Relaxed point defects in Bi2Si2O7 (C2/m)

Each is one defect in a periodic cell, named by the atoms that it adds and removes. Nearby atoms may have rearranged, and its site needn't be the most stable one. Unless it was free, the lattice is the bulk crystal's, which may come from another functional.

Si in place of one O atom (Bi16O55Si17, charge +5, atomic moments summing to 0.5 μB), loosely relaxed in r2SCAN:
88
Lattice="5.4396 0 9.297 7.0934 9.2706 0.015 -7.0934 9.2706 -0.015" pbc="T T T"
Bi -0.242 6.573 0.139
Si 5.945 9.269 0.232
Bi -0.239 11.968 0.155
Bi -0.041 3.064 0.321
Bi -0.043 15.479 0.306
O 1.714 7.892 0.947
O 1.716 10.644 0.96
O -5.064 7.871 1.052
O 4.557 9.257 1.11
O -5.055 10.673 1.059
O 4.871 5.915 1.154
O -2.301 6.025 1.168
O -2.296 12.519 1.175
O 4.875 12.63 1.166
O 0.727 4.78 1.341
O 0.731 13.777 1.338
O -2.854 9.263 1.394
Si -4.54 9.269 1.699
Si 1.403 9.264 1.753
Si 4.575 4.602 2.087
Si 4.575 13.947 2.09
O -0.181 9.262 2.153
O 3.046 4.645 2.666
Si -1.763 9.264 2.688
O 3.047 13.899 2.671
Si 1.43 4.69 2.817
Si 4.258 9.258 2.795
Si 1.429 13.862 2.817
O 2.549 9.26 2.971
O -4.843 9.267 3.295
O -1.542 4.675 3.415
O 4.724 7.866 3.405
O 4.738 10.645 3.4
O -1.541 13.877 3.412
O 0.991 3.267 3.504
O -2.071 7.919 3.52
O -2.066 10.612 3.517
O 0.992 15.282 3.511
O 1.056 6.037 3.645
O 1.047 12.512 3.635
Bi 2.756 1.869 4.502
Bi 2.747 16.673 4.511
Bi 6.235 6.427 4.696
Bi 2.797 11.269 4.736
Bi 6.245 12.108 4.688
Bi -0.874 6.454 4.782
Bi 2.791 7.273 4.756
Bi -0.868 12.085 4.775
O 7.995 7.884 5.691
O 7.996 10.664 5.681
O 0.872 7.882 5.772
O 3.462 9.284 5.818
O 0.884 10.676 5.769
O 6.966 4.715 5.922
O 4.012 5.79 5.9
O 10.489 9.279 5.876
O 4.002 12.728 5.913
O 6.965 13.816 5.922
O 4.064 3.087 6.11
O 4.07 15.435 6.104
Si 0.508 9.281 6.509
Si 7.598 9.277 6.461
O -1.138 9.293 6.563
O 5.983 9.28 6.643
Si 3.745 4.495 6.844
Si 3.743 14.032 6.845
Si -2.651 9.285 7.037
Si 4.427 9.275 7.152
O 2.162 4.493 7.355
Si 7.61 4.721 7.396
Si 7.612 13.816 7.394
O 2.161 14.051 7.358
O 8.343 9.278 7.935
O 4.11 7.925 8.005
O 1.157 9.277 7.999
O 4.115 10.604 8.036
O 7.208 3.365 8.211
O 4.666 4.651 8.223
O 7.137 6.085 8.17
O 7.141 12.455 8.176
O 4.666 13.88 8.222
O 7.209 15.177 8.202
O 4.22 1.169 8.301
O 4.227 17.384 8.287
Bi 1.847 7.244 8.867
Bi 1.851 11.302 8.87
Bi 8.781 7.251 8.972
Bi 8.781 11.292 8.985

Si in place of one O atom (Bi16O55Si17, charge -1, atomic moments summing to 0.6 μB), loosely relaxed in r2SCAN:
88
Lattice="5.4396 0 9.297 7.0934 9.2706 0.015 -7.0934 9.2706 -0.015" pbc="T T T"
Bi -3.583 7.584 0.023
Bi 3.575 7.45 0.054
Bi 3.47 11.056 0.142
Bi -3.617 11.247 0.145
Bi 0.015 12.07 0.125
O -2.004 3.444 0.99
O -1.883 6.148 1.037
O 0.699 4.926 1.081
O -1.728 15.395 1.055
O 1.298 17.303 1.123
O 1.597 7.82 1.243
O -2.001 12.653 1.223
O 0.779 14.088 1.184
O -2.841 9.225 1.338
O 4.337 9.197 1.325
O 1.446 10.483 1.268
Si -2.285 4.794 1.859
Si -2.256 14.108 1.896
Si 1.425 2.072 1.988
O 3.216 5.095 1.976
Si 1.156 9.127 2.092
O 3.207 14.178 2.234
Si 8.099 9.089 2.341
Si 1.644 4.977 2.411
O -0.439 9.004 2.448
Si 1.604 14.066 2.592
Si -2.043 9.089 2.757
Si 4.938 9.109 2.832
O 6.558 8.8 2.878
O 1.413 3.49 3.098
O -1.487 4.682 3.291
O 5.543 4.791 3.379
O 1.299 12.676 3.365
O 1.31 6.11 3.503
O 1.965 9.216 3.524
O 1.17 15.35 3.495
O -2.439 7.733 3.573
O 4.375 7.793 3.612
O 4.642 10.536 3.564
O 2.06 18.151 3.582
O -2.334 10.421 3.658
Bi 6.288 12.04 4.507
Bi -0.775 12.154 4.527
Bi 2.76 1.609 4.611
Bi -0.819 6.418 4.643
Bi 6.212 6.514 4.64
Bi 2.674 11.091 4.633
Bi 2.585 7.477 4.912
Bi 2.691 16.517 4.87
O 4.211 5.896 5.63
O 4.393 12.476 5.691
O 4.469 3.213 5.766
O 7.618 10.524 5.77
O 0.617 10.76 5.837
O 7.049 13.724 5.831
O -0.084 13.915 5.826
O 7.877 7.845 5.897
O 0.407 8.087 5.885
O 3.388 9.438 5.946
O 4.539 15.17 5.948
O 3.411 18.447 5.921
Si 3.962 4.567 6.526
Si 4.041 13.78 6.615
Si 7.407 9.189 6.673
Si 0.206 9.446 6.731
O 2.376 4.332 6.811
O 2.401 13.866 6.754
O 5.806 8.905 6.947
O -1.367 9.603 7.169
Si 7.89 13.731 7.248
Si 0.808 13.929 7.216
Si 4.257 9.299 7.325
Si 11.222 9.337 7.396
O 4.741 4.832 7.934
O 0.555 5.853 8.015
O 7.578 6.02 8.044
O 3.651 7.973 8.063
O 8.192 9.281 8.118
O 1.068 9.391 8.126
O 0.48 12.647 8.148
O 4.734 13.718 8.081
O 4.234 10.637 8.2
O 10.688 10.652 8.18
O 7.478 12.425 8.151
O 3.856 17.23 8.181
Bi 5.381 2.883 9.141
Bi 5.467 6.581 9.093
Bi 5.564 15.724 9.09

Si in place of one Bi atom (Bi15O56Si17, charge +1), loosely relaxed in r2SCAN:
88
Lattice="5.4396 0 9.297 7.0934 9.2706 0.015 -7.0934 9.2706 -0.015" pbc="T T T"
Bi -0.007 6.314 0.002
Bi 0 12.267 0
Bi -0.005 15.887 0.001
Bi -3.567 7.525 0.084
Bi 3.504 11.108 0.109
O -5.681 8.289 0.852
O 0.883 1.706 0.959
O -1.488 3.123 1.029
O 1.575 7.927 1.044
O 0.668 4.355 1.099
O -1.965 5.808 1.069
O -2.064 12.615 1.094
O 5.037 6.064 1.161
O -2.824 9.412 1.202
O 1.641 10.647 1.193
O 4.127 9.211 1.321
O 0.77 13.94 1.263
Si 0.959 0.291 1.814
Si -2.163 4.402 1.839
Si 1.236 9.239 1.948
Si 4.66 4.694 1.968
O 3.3 13.349 1.973
O 3.045 4.675 2.316
O -0.375 9.314 2.26
O 6.579 9.139 2.376
Si 1.419 4.545 2.56
Si -1.984 9.3 2.621
Si 1.792 13.8 2.558
Si 5.006 9.23 2.715
O 1.973 0.32 3.105
O 0.935 5.979 3.24
O 1.785 15.228 3.344
O 5.509 4.658 3.386
O -2.346 7.893 3.369
O 2.043 9.162 3.384
O 5.525 13.805 3.378
O 1.101 3.304 3.548
O -2.339 10.593 3.536
O 4.694 10.625 3.492
O 1.277 12.579 3.503
O 4.697 7.902 3.63
Bi -0.79 6.369 4.537
Bi 2.717 1.797 4.646
Bi 2.72 7.445 4.645
Bi 2.717 11.09 4.646
Bi -0.821 12.083 4.597
Bi 2.719 16.763 4.646
Bi 6.225 6.366 4.749
Bi 6.253 12.085 4.703
O 4.329 3.309 5.749
O 0.739 7.898 5.659
O 0.752 10.623 5.805
O 7.777 10.587 5.754
O 4.153 12.583 5.793
O -0.074 4.667 5.907
O 7.791 7.886 5.919
O 3.394 9.158 5.907
O -0.091 13.811 5.917
O 4.498 5.982 6.046
O 3.654 15.233 5.953
O 3.465 0.32 6.187
Si 0.434 9.225 6.576
Si 4.014 4.551 6.734
Si 7.424 9.293 6.667
Si 3.643 13.805 6.739
O -1.14 9.141 6.911
O 2.388 4.684 6.98
O 5.815 9.3 7.024
Si 0.773 4.701 7.326
Si 4.204 9.232 7.342
O 2.133 13.358 7.324
Si 4.481 0.291 7.476
Si 7.596 4.408 7.456
O 1.312 9.203 7.971
O 4.665 13.942 8.034
O 0.394 6.069 8.136
O 8.261 9.407 8.087
O 3.804 10.642 8.096
O 4.766 4.363 8.194
O 7.397 5.814 8.229
O 3.865 7.922 8.249
O 7.496 12.62 8.197
O 4.556 1.707 8.331
O 6.922 3.127 8.262
O 11.122 8.289 8.439
Bi 9.004 7.528 9.212
Bi 1.94 11.105 9.178
Si 5.439 2.918 9.296

Bi in place of one O atom (Bi17O55Si16, charge +3), loosely relaxed in r2SCAN:
88
Lattice="5.4396 0 9.297 7.0934 9.2706 0.015 -7.0934 9.2706 -0.015" pbc="T T T"
Bi -3.607 11.208 0.014
Bi -0.033 12.137 0.019
Bi -0.062 2.79 0.108
Bi 0.076 15.741 0.086
O -2.074 5.999 0.937
O 1.396 7.762 0.934
O 1.346 10.444 1.042
O 5.093 6.063 1.129
O -4.954 7.423 1.059
O -1.983 12.615 1.105
O 0.707 4.764 1.19
O -5.597 10.094 1.212
O 5.182 12.561 1.151
O 4.064 9.28 1.294
O 0.675 13.974 1.318
O -3.076 9.09 1.465
Si -4.729 8.866 1.752
Si 1.04 9.068 1.819
Si -2.336 4.691 1.889
Si -2.346 13.966 1.929
O 3.148 4.627 2.219
O 3.171 13.82 2.235
O -0.493 8.919 2.364
Si 1.566 4.736 2.594
Si 1.609 13.867 2.679
Si -2.051 9.076 2.788
Si 3.702 9.397 2.878
O 2.087 9.034 3.136
O -1.477 4.782 3.287
Bi 6.831 9.012 3.265
O 1.163 3.367 3.388
O 1.223 12.459 3.433
O -1.533 13.931 3.356
O 2.133 18.184 3.395
O 1.36 6.051 3.531
O -2.285 10.491 3.51
O 3.957 10.886 3.451
O -2.492 7.787 3.68
O 4.5 8.223 3.678
O 1.362 15.13 3.687
Bi 2.749 1.853 4.547
Bi -0.769 11.97 4.514
Bi 6.333 12.158 4.465
Bi 6.388 6.233 4.647
Bi -0.707 6.451 4.611
Bi 2.761 7.363 4.971
Bi 2.822 16.697 4.981
Bi 2.665 11.442 5.094
O 7.394 8.455 5.444
O 4.145 3.178 5.667
O 0.532 10.477 5.661
O -0.065 4.605 5.802
O 7.942 11.004 5.82
O 4.423 12.665 5.834
O -0.034 13.729 5.834
O 4.49 15.347 5.844
O 3.436 0.142 5.925
O 4.277 5.882 5.926
O 3.377 9.428 5.96
O 0.759 7.829 6.053
Si 3.885 4.459 6.635
Si 7.36 9.666 6.571
Si 0.31 9.262 6.714
Si 4.066 14.012 6.664
O 2.428 14.049 6.811
O 5.805 9.969 6.975
O 2.304 4.583 7.056
O -1.272 9.241 7.122
Si 0.84 13.904 7.211
Si 4.25 9.583 7.343
Si 7.764 13.79 7.276
Si 11.305 9.334 7.391
O 7.508 6.038 7.923
O 8.247 9.341 7.91
O 4.8 4.328 7.98
O 0.298 5.846 8.136
O 1.213 9.39 8.075
O 3.676 10.929 8.111
O 7.378 12.465 8.115
O 0.609 12.578 8.115
O 4.777 14.011 8.128
O 3.777 17.204 8.09
O 4.153 8.258 8.243
O 3.864 1.385 8.277
Bi 2.008 7.198 8.783
Bi 5.49 6.405 9.062
Bi 9.011 7.44 9.222
Bi 8.877 11.066 9.284

Bi in place of one O atom (Bi17O55Si16, charge +5), loosely relaxed in r2SCAN:
88
Lattice="5.4396 0 9.297 7.0934 9.2706 0.015 -7.0934 9.2706 -0.015" pbc="T T T"
Bi -0.059 2.999 0.127
Bi 0.019 6.551 0.147
Bi -3.436 7.308 0.054
Bi 0.032 11.988 0.111
Bi -0.086 15.55 0.165
Si -5.748 9.294 0.555
O 6.804 9.312 0.585
O 1.582 7.959 1.187
O -2.831 9.309 1.203
O 4.242 9.289 1.237
O 1.608 10.63 1.168
O -2.161 12.494 1.231
O 1.786 1.414 1.268
O 4.965 5.918 1.29
O -2.162 6.014 1.254
O 4.951 12.593 1.259
O 1.775 17.211 1.341
O 0.665 4.663 1.413
O 0.668 13.824 1.394
Si 5.719 9.298 1.85
Si 1.188 9.304 2.03
Si 4.628 4.566 2.12
Si 4.625 13.927 2.12
O -0.434 9.341 2.339
O 3.074 4.554 2.617
Si -2.048 9.311 2.643
O 3.069 13.95 2.62
Si 1.463 4.624 2.847
O 6.206 8.056 2.827
O 6.192 10.531 2.846
Si 1.454 13.859 2.832
O -1.533 4.741 3.472
O -2.406 7.938 3.479
O 1.92 9.292 3.496
O -2.451 10.645 3.532
O -1.525 13.754 3.467
Bi 7.875 9.302 3.553
O 1.064 3.31 3.734
O 1.129 6.015 3.663
O 1.128 12.483 3.672
O 1.034 15.186 3.682
Bi 6.186 6.306 4.68
Bi -0.774 6.487 4.73
Bi 2.67 7.479 4.722
Bi 6.181 12.243 4.742
Bi 2.958 16.486 4.707
Bi 2.66 11.048 4.765
Bi -0.785 12.064 4.76
Bi 2.951 2.031 4.855
O 7.719 7.988 5.538
O 7.685 10.496 5.581
O 10.354 9.198 5.78
O 4.281 3.374 5.883
O 3.956 6.003 5.939
O 3.503 9.241 5.912
O 3.961 12.594 5.943
O 4.26 15.233 5.872
O 6.896 4.639 5.977
O 0.905 7.895 6.029
O 6.897 13.949 5.99
O 0.902 10.607 6.057
O -1.387 9.231 6.546
Si 7.42 9.222 6.606
Si 0.234 9.245 6.683
Si 3.772 4.657 6.801
Si 3.766 13.945 6.796
O 5.878 9.182 7.036
O 2.2 4.354 7.154
Si 11.237 9.224 7.198
O 2.193 14.231 7.156
Si 7.675 4.779 7.427
Si 4.292 9.231 7.36
Si 7.683 13.808 7.438
O 3.795 1.381 7.885
O 8.325 9.24 7.949
O 3.823 17.119 7.989
O 7.223 6.207 8.097
O 7.233 12.363 8.074
O 4.662 4.691 8.176
O 3.925 7.895 8.207
O 3.964 10.593 8.172
O 4.66 13.904 8.169
O 7.374 3.484 8.344
O 0.423 9.248 8.348
O 7.385 15.089 8.375
Bi 8.98 7.444 9.233
Bi 9 11.096 9.19
Bi 2.024 11.236 9.282

Bi in place of one O atom (Bi17O55Si16, charge -1), loosely relaxed in r2SCAN:
88
Lattice="5.4396 0 9.297 7.0934 9.2706 0.015 -7.0934 9.2706 -0.015" pbc="T T T"
Bi -3.619 11.21 0.032
Bi 3.421 11.054 0.232
Bi -0.075 12.049 0.202
O -2.012 3.503 0.912
O 5.222 6.099 1.019
O -2.011 6.172 1.082
O 1.732 7.859 1.099
O 1.531 16.817 1.138
O -2.052 12.662 1.24
O 0.684 14.051 1.236
O 0.699 4.888 1.317
O -2.859 9.109 1.291
O 4.387 9.052 1.283
O 1.452 10.48 1.314
Bi 1.066 1.783 1.867
Si -2.345 4.783 1.868
Si 4.778 4.84 1.95
Si 1.2 9.063 2.058
O 3.182 5.01 2.209
O 3.144 14.018 2.247
O -0.412 8.847 2.292
Si 1.041 17.852 2.276
Si 1.547 14.06 2.631
Si 1.615 5.034 2.679
Si -2.003 9.02 2.687
O 6.566 8.309 2.775
Si 5 8.918 2.782
O -1.53 4.701 3.285
O 5.627 4.827 3.351
O 1.267 6.452 3.412
O 1.201 12.68 3.417
O 1.974 9.16 3.494
O -2.242 10.404 3.504
O 4.853 10.363 3.493
O 2.077 18.037 3.53
O -2.397 7.728 3.619
O 4.337 7.695 3.634
O 1.203 15.348 3.567
O 1.388 3.91 3.825
Bi 6.519 12.155 4.447
Bi 2.855 1.737 4.504
Bi 2.889 11.096 4.484
Bi -0.702 12.14 4.534
Bi -0.869 6.431 4.695
Bi 6.143 6.488 4.676
Bi 2.531 7.523 4.929
Bi 2.67 16.579 4.983
O 4.09 5.838 5.495
O 7.905 10.672 5.708
O 0.756 10.81 5.732
O 4.247 12.488 5.685
O 4.397 3.202 5.815
O -0.107 13.887 5.846
O 3.453 0.042 5.878
O 0.267 8.156 5.894
O 3.414 9.536 5.917
O 7.862 7.968 5.962
O 6.889 13.707 6.007
O 4.507 15.183 6.022
Si 3.859 4.591 6.485
Si 7.508 9.396 6.646
Si 3.992 13.768 6.636
Si 0.224 9.569 6.667
O 2.297 4.347 6.86
O 5.891 9.4 6.884
O 2.367 13.999 6.865
O -1.333 9.921 7.107
Si 0.768 13.917 7.239
Si 4.185 0.213 7.322
Si 4.309 9.433 7.283
Si 7.828 13.668 7.333
O 4.65 4.95 7.876
O 3.894 8.021 7.975
O 1.097 9.466 8.05
O 0.5 5.768 8.148
O 7.442 5.96 8.105
O 8.268 9.426 8.103
O 0.477 12.577 8.097
O 4.718 13.638 8.094
O 4.004 17.379 8.13
O 10.679 10.761 8.165
O 4.048 10.696 8.255
O 7.48 12.359 8.26
Bi 5.187 2.95 8.849
Bi 5.574 15.614 9.047
Bi 2.014 7.524 9.162
Bi 9.126 7.48 9.185
Bi 5.563 6.53 9.272

Bi in place of one O atom (Bi17O55Si16, charge -3), loosely relaxed in r2SCAN:
88
Lattice="5.4396 0 9.297 7.0934 9.2706 0.015 -7.0934 9.2706 -0.015" pbc="T T T"
Bi -3.519 7.59 0.007
Bi 3.471 11.076 0.089
Bi 3.541 7.466 0.176
Bi -0.05 12.037 0.284
O 5.007 12.708 0.996
O -1.794 15.354 1.03
O -2.039 6.111 1.051
O 1.489 8.1 1.115
O 1.383 16.903 1.121
O 0.674 4.815 1.228
O 0.717 13.995 1.233
O 4.346 9.253 1.315
O -2.786 9.099 1.359
O 1.605 10.707 1.379
O -1.957 12.638 1.403
Bi 1.857 1.858 1.712
Si -2.389 4.756 1.887
Si 4.785 4.841 1.958
O 3.164 5.128 2.057
Si 1.191 9.322 2.13
Si 1.053 18.036 2.239
O 3.125 14.137 2.32
O -0.417 9.413 2.422
Si 1.606 5.017 2.589
O 6.58 8.598 2.724
Si 1.518 14.049 2.666
Si 4.999 9.115 2.803
Si -1.999 9.158 2.766
O -1.513 4.64 3.254
O 1.166 6.437 3.263
O 5.483 4.925 3.428
O 4.362 7.784 3.502
O 1.97 9.248 3.544
O 1.224 12.716 3.53
O 1.105 15.372 3.513
O 2.063 18.038 3.542
O -2.22 7.802 3.642
O 4.89 10.507 3.594
O 1.472 3.92 3.75
O -2.414 10.455 3.671
Bi 6.501 12.03 4.265
Bi -0.9 12.174 4.434
Bi 2.707 1.679 4.629
Bi -0.774 6.326 4.706
Bi 6.182 6.564 4.667
Bi 2.568 7.542 4.768
Bi 2.787 16.492 4.819
Bi 2.7 11.266 4.989
O 4.285 12.751 5.574
O 4.16 5.922 5.656
O 7.674 10.414 5.738
O 0.209 10.665 5.714
O 4.407 3.243 5.792
O 6.943 4.774 5.797
O 0.4 7.989 5.8
O 8.062 7.733 5.926
O 3.554 9.323 5.883
O 7.004 13.727 5.948
O 3.424 18.389 5.922
O 4.61 15.342 6.237
Si 3.927 4.607 6.558
Si 7.53 9.085 6.648
Si 0.081 9.338 6.619
Si 3.978 13.906 6.66
O 2.326 14.168 6.802
O 5.941 8.684 6.873
O 2.363 4.331 6.96
Si 7.79 4.842 7.188
Si 4.413 9.123 7.247
O -1.378 9.209 7.317
Si 7.852 13.715 7.327
Si 11.177 9.235 7.424
O 1.156 9.422 7.867
O 4.751 4.869 7.953
O 3.775 7.86 8.046
O 0.367 12.761 8.005
O 0.515 5.819 8.131
O 7.434 6.13 8.1
O 8.242 9.255 8.111
O 4.413 10.467 8.12
O 10.788 10.634 8.137
O 4.553 13.584 8.147
Bi 2.156 11.371 8.199
O 7.41 12.429 8.24
O 10.798 7.92 8.281
Bi 5.495 15.622 9.039
Bi 5.336 2.946 9.116
Bi 5.46 6.552 9.256

Bi in place of one O atom (Bi17O55Si16, charge +4, atomic moments summing to 0.7 μB), loosely relaxed in r2SCAN:
88
Lattice="5.4396 0 9.297 7.0934 9.2706 0.015 -7.0934 9.2706 -0.015" pbc="T T T"
Bi -3.603 11.222 0.029
Bi -0.03 12.127 0.016
Bi 0.078 15.708 0.031
Bi -0.056 2.807 0.118
O -2.059 6.022 0.95
O 1.406 7.765 0.938
O -5.001 7.439 1.058
O 1.353 10.455 1.084
O -1.988 12.632 1.091
O 0.711 4.776 1.197
O 5.133 6.09 1.162
O 5.189 12.575 1.181
O 4.07 9.253 1.26
O -5.667 10.098 1.28
O 0.689 13.953 1.286
O -3.1 9.073 1.471
Si -4.756 8.874 1.754
Si 1.05 9.063 1.833
Si -2.338 4.715 1.895
Si -2.339 13.981 1.926
O 3.153 4.677 2.215
O 3.172 13.865 2.265
O -0.486 8.906 2.391
Si 1.573 4.768 2.6
Si 1.595 13.903 2.67
Si -2.059 9.062 2.784
Si 3.745 9.362 2.848
O 2.126 9.012 3.143
O -1.475 4.819 3.301
O 1.182 3.397 3.402
Bi 6.863 9.076 3.365
O 4.024 10.849 3.41
O 1.229 12.494 3.44
O -1.547 13.897 3.368
O 2.089 18.149 3.405
O 1.342 6.082 3.538
O -2.296 10.484 3.492
O 4.589 8.215 3.646
O 1.276 15.186 3.636
O -2.509 7.777 3.68
Bi 2.784 1.858 4.549
Bi -0.752 11.933 4.497
Bi 6.323 12.255 4.468
Bi -0.715 6.494 4.62
Bi 6.308 6.144 4.719
Bi 2.766 7.373 4.963
Bi 2.809 16.671 4.997
Bi 2.702 11.439 5.058
O 7.358 8.453 5.469
O 4.169 3.149 5.686
O 0.572 10.494 5.682
O -0.075 4.593 5.784
O 7.913 10.97 5.767
O 4.46 12.663 5.817
O 4.487 15.342 5.841
O 3.424 0.134 5.914
O 4.303 5.848 5.921
O 3.398 9.42 5.938
O -0.073 13.715 5.852
O 0.799 7.847 6.045
Si 3.89 4.435 6.643
Si 7.348 9.674 6.6
Si 4.061 14 6.65
Si 0.326 9.271 6.724
O 2.421 14.003 6.763
O 2.3 4.568 7.016
O 5.797 9.962 7.019
O -1.27 9.235 7.078
Si 0.842 13.899 7.213
Si 4.232 9.579 7.344
Si 7.766 13.772 7.262
Si 11.31 9.33 7.375
O 7.512 6.049 7.887
O 8.257 9.35 7.919
O 4.785 4.328 7.999
O 0.287 5.833 8.097
O 1.192 9.384 8.107
O 3.654 10.933 8.1
O 7.383 12.442 8.093
O 0.603 12.589 8.132
O 4.757 13.995 8.119
O 3.782 17.197 8.073
O 4.119 8.252 8.243
O 3.871 1.376 8.273
Bi 2.002 7.202 8.782
Bi 5.478 6.402 9.067
Bi 9.019 7.427 9.211
Bi 8.899 11.069 9.3

Bi in place of one O atom (Bi17O55Si16, charge -2, atomic moments summing to 0.7 μB), loosely relaxed in r2SCAN:
88
Lattice="5.4396 0 9.297 7.0934 9.2706 0.015 -7.0934 9.2706 -0.015" pbc="T T T"
Bi -3.519 7.561 0.038
Bi 3.53 7.476 0.143
Bi 3.511 11.077 0.075
Bi -0.008 12.052 0.241
O -1.988 6.094 1.052
O 5.26 6.082 1.056
O 5.057 12.676 1.077
O 1.32 16.954 1.143
O 0.648 4.848 1.217
O 1.514 8.037 1.174
O -2.051 12.643 1.212
O 0.709 14.012 1.222
O -2.732 9.108 1.343
O 4.327 9.271 1.315
O 1.619 10.67 1.339
Bi 2.019 1.869 1.628
Si -2.362 4.757 1.909
Si 4.749 4.799 1.922
O 3.136 5.059 2.138
Si 1.216 9.307 2.123
Si 1.049 18.124 2.23
O 3.134 14.142 2.275
O -0.377 9.382 2.471
Si 1.554 4.983 2.6
Si 1.534 14.039 2.638
O 6.578 8.814 2.749
Si -1.971 9.167 2.762
Si 4.959 9.165 2.813
O -1.551 4.696 3.322
O 1.177 6.385 3.342
O 5.521 4.819 3.364
O 4.393 7.804 3.511
O 2.02 9.275 3.542
O 1.255 12.678 3.468
O 1.115 15.343 3.512
O 2.045 18.085 3.546
O -2.245 7.81 3.626
O 4.722 10.548 3.618
O 1.301 3.811 3.681
O -2.38 10.462 3.677
Bi -0.845 12.146 4.49
Bi 6.402 12.157 4.482
Bi 2.726 1.68 4.636
Bi 6.181 6.514 4.618
Bi -0.804 6.425 4.701
Bi 2.597 7.513 4.793
Bi 2.739 11.191 4.813
Bi 2.741 16.501 4.828
O 4.167 5.875 5.598
O 4.336 12.666 5.618
O 4.401 3.214 5.79
O 6.944 4.743 5.802
O 0.449 8.034 5.761
O 7.646 10.456 5.76
O 0.359 10.707 5.79
O 8.003 7.764 5.896
O 3.497 9.352 5.924
O 3.414 18.408 5.915
O 6.976 13.733 5.959
O 4.568 15.315 6.168
Si 3.924 4.589 6.545
Si 7.488 9.11 6.648
Si 0.146 9.345 6.64
Si 3.991 13.878 6.645
O 2.339 14.084 6.759
O 2.35 4.341 6.932
O 5.898 8.719 6.88
Si 7.817 4.818 7.182
O -1.358 9.242 7.244
Si 4.367 9.123 7.279
Si 7.849 13.735 7.334
Si 11.201 9.243 7.405
O 4.752 4.873 7.929
O 1.182 9.362 7.917
O 3.728 7.821 8.019
O 0.387 12.766 8.041
O 0.508 5.858 8.095
O 7.471 6.121 8.073
O 8.221 9.261 8.107
O 10.802 10.624 8.138
O 4.61 13.61 8.12
O 4.38 10.42 8.226
O 7.412 12.448 8.242
O 10.824 7.925 8.261
Bi 2.116 11.344 8.403
Bi 5.364 2.943 9.147
Bi 5.476 15.634 9.055
Bi 5.459 6.567 9.22

P in place of one Bi atom (Bi15O56PSi16), loosely relaxed in r2SCAN:
88
Lattice="5.4396 0 9.297 7.0934 9.2706 0.015 -7.0934 9.2706 -0.015" pbc="T T T"
Bi -0.133 15.653 0.102
Bi -0.082 6.624 0.233
Bi -3.712 7.442 0.17
Bi 3.483 7.576 0.162
O 0.663 4.325 1.021
O 1.776 1.501 1.126
O 1.652 10.844 1.129
O -2.07 12.384 1.103
O 5.068 5.817 1.171
O 1.427 8.18 1.182
O -2.782 9.433 1.216
O 4.315 9.505 1.235
O 4.888 12.509 1.178
O 1.504 17.345 1.238
O -1.939 5.922 1.251
O 0.694 13.749 1.256
Si -2.423 13.724 1.948
Si 1.238 0.239 1.973
Si 1.202 9.559 2.007
Si 4.676 13.838 2.037
O 3.043 4.488 2.22
O 6.734 9.599 2.376
O -0.394 9.711 2.366
O 3.093 14.084 2.416
Si 1.444 4.407 2.533
Si -1.994 9.481 2.66
Si 5.127 9.494 2.666
Si 1.498 13.828 2.685
O 0.971 5.853 3.112
O 2.058 0.136 3.411
O -2.244 8.055 3.384
O 4.758 8.076 3.384
O 2.044 9.415 3.415
O -1.637 13.763 3.397
O 5.527 13.77 3.447
O 0.994 15.188 3.426
O 1.11 3.156 3.5
O -2.458 10.737 3.602
O 4.692 10.747 3.629
O 1.259 12.508 3.607
Bi 2.811 16.69 4.405
Bi -0.754 6.401 4.517
Bi 2.814 7.483 4.498
Bi 6.28 6.456 4.592
Bi -0.937 12.095 4.715
Bi 2.611 1.708 4.826
Bi 2.632 11.061 4.835
Bi 6.196 12.092 4.769
O 0.816 7.805 5.647
O 7.926 7.705 5.685
O 4.171 15.326 5.741
O 7.733 10.382 5.81
O 3.416 18.289 5.813
O 4.333 3.353 5.903
O 0.051 4.779 5.851
O 6.956 4.789 5.93
O 4.206 6.048 5.9
O 3.422 9.019 5.895
O 0.65 10.498 5.942
O 4.224 12.651 5.852
Si 0.352 9.048 6.617
Si 7.481 8.991 6.609
Si 3.957 4.684 6.732
Si 3.861 14.017 6.653
O -1.251 8.841 6.903
O 5.873 8.811 6.895
O 2.26 13.939 7.081
O 2.393 4.599 7.213
Si 0.743 4.719 7.338
Si 7.762 4.901 7.335
Si 4.296 9.022 7.296
Si 4.238 18.303 7.254
O 3.903 1.18 7.912
O 1.191 9.022 8.034
O 8.285 9.066 8.02
O 4.021 10.424 8.034
O 7.367 12.604 8.048
O 4.747 14.028 8.031
O 7.198 3.587 8.223
O 4.915 4.66 8.155
O 0.379 6.042 8.216
O 7.44 6.207 8.223
O 3.805 17.028 8.2
O 3.9 7.757 8.271
P 5.764 3.398 8.993
Bi 9.289 11.152 9.113
Bi 1.944 11.006 9.176
Bi 5.562 12.035 9.214
